Relaxed structures from a DFT study of the aqueous cleavage of the Si-O bond of Si(CH3)-O at a corner of the cage Si4O6, whose other corners bear H (a cluster model of a low-k organosilicate) by F⁻; 3 further explicit waters

They can include metastable forms and fragments. Learned potentials proposed many of the starting structures.

The reactants' complex (1 C, 1 F, 12 H, 9 O and 4 Si atoms, charge -1, singlet), relaxed in B3LYP-D4 in a continuum of water:
27
pbc="F F F"
C 1.288 1.147 2.368
Si -0.158 0.803 1.326
O -0.473 -0.823 1.095
Si -1.76 -1.273 0.154
O -1.498 -0.51 -1.302
Si -1.293 1.142 -1.291
O -2.636 1.729 -0.519
Si -2.983 1.154 0.999
O -3.066 -0.494 0.811
O -1.605 1.412 1.877
O -0.044 1.398 -0.233
F 2.58 -1.402 -1.628
O 2.683 1.179 -1.339
O 2.015 -2.375 0.717
O 0.467 -1.907 -3.056
H 2.188 0.703 1.916
H 1.438 2.233 2.464
H 1.145 0.716 3.371
H -1.928 -2.713 0.031
H -1.073 1.707 -2.613
H -4.18 1.736 1.587
H 1.807 1.4 -0.98
H 2.653 0.188 -1.452
H 1.18 -1.937 0.953
H 2.237 -2.004 -0.182
H 1.278 -1.712 -2.508
H -0.262 -1.494 -2.565

The products' complex (1 C, 1 F, 12 H, 9 O and 4 Si atoms, charge -1, singlet), relaxed in B3LYP-D4 in a continuum of water:
27
pbc="F F F"
C -0.579 2.8 1.728
Si -0.006 1.427 0.598
O -1.181 0.425 -0.099
Si -1.876 -1.021 0.12
O -1.693 -1.405 1.721
Si -0.122 -1.221 2.257
O 0.741 -2.25 1.278
Si 0.409 -2.873 -0.215
O -1.01 -2.168 -0.695
O 1.591 -2.587 -1.284
O 0.292 0.307 2.002
F -0.145 2.44 -0.852
O 1.619 1.221 0.141
O -0.324 1.117 -3.203
O 1.955 -0.151 -2.208
H -0.859 3.72 1.197
H -1.447 2.453 2.313
H 0.214 3.041 2.454
H -3.275 -1.043 -0.301
H 0.01 -1.642 3.653
H 0.245 -4.327 -0.115
H 1.166 0.169 -2.703
H -1.114 0.555 -3.188
H 2.091 0.676 0.788
H 1.727 -1.66 -1.655
H 1.921 0.385 -1.378
H -0.35 1.61 -2.351

An intermediate (1 C, 1 F, 12 H, 9 O and 4 Si atoms, charge -1, singlet), relaxed in B3LYP-D4 in a continuum of water:
27
pbc="F F F"
C -2.124 -0.451 1.361
Si -0.674 -0.698 0.219
O -0.202 0.342 -1.065
Si 1.353 0.495 -1.557
O 2.177 1.246 -0.333
Si 2.027 0.503 1.157
O 2.715 -1 0.928
Si 1.947 -1.95 -0.193
O 1.967 -1.053 -1.599
O 0.376 -2.032 0.25
O 0.442 0.262 1.383
F -1.715 -1.542 -0.916
O -1.525 2.887 -0.647
O -0.75 2.659 2.048
O -0.558 -2.504 -3.201
H -2.746 -1.357 1.401
H -1.829 -0.163 2.378
H -2.757 0.353 0.947
H 1.493 1.183 -2.835
H 2.716 1.258 2.202
H 2.584 -3.251 -0.356
H -1.319 2.905 0.314
H -1.136 2.04 -0.937
H -0.361 1.765 1.887
H -1.485 2.506 2.661
H 0.37 -2.24 -3.109
H -0.986 -2.163 -2.387

A reactant or product on its own (1 C, 6 H, 6 O and 4 Si atoms, singlet), relaxed in B3LYP-D4 in a continuum of water:
17
pbc="F F F"
C -1.206 2.587 0.229
Si -0.441 0.945 0.084
O -0.35 0.351 -1.473
Si 0.327 -1.135 -1.731
O 1.835 -1.046 -1.043
Si 1.935 -0.588 0.55
O 0.963 -1.664 1.36
Si -0.617 -1.805 0.868
O -0.523 -2.171 -0.749
O -1.221 -0.267 0.925
O 1.133 0.857 0.632
H -1.22 2.907 1.283
H -2.241 2.558 -0.146
H -0.637 3.324 -0.358
H 0.347 -1.543 -3.128
H 3.298 -0.538 1.058
H -1.383 -2.772 1.64

A reactant or product on its own (1 C, 1 F, 7 H, 6 O and 4 Si atoms, singlet), relaxed in B3LYP-D4 in a continuum of water:
19
pbc="F F F"
C -1.544 1.319 2.6
Si -0.796 0.274 1.308
F -1.084 -1.284 1.618
O -1.391 0.55 -0.203
Si -0.595 0.763 -1.629
O -0.201 -0.714 -2.234
Si 1.08 -1.704 -1.898
O 0.58 -3.114 -1.256
O 2.02 -0.86 -0.832
Si 1.792 0.611 -0.134
O 0.851 1.452 -1.207
O 0.84 0.417 1.196
H -1.12 1.07 3.586
H -2.634 1.16 2.637
H -1.349 2.381 2.389
H -1.368 1.56 -2.572
H 1.826 -2.029 -3.111
H 0.045 -3.128 -0.446
H 3.048 1.275 0.186
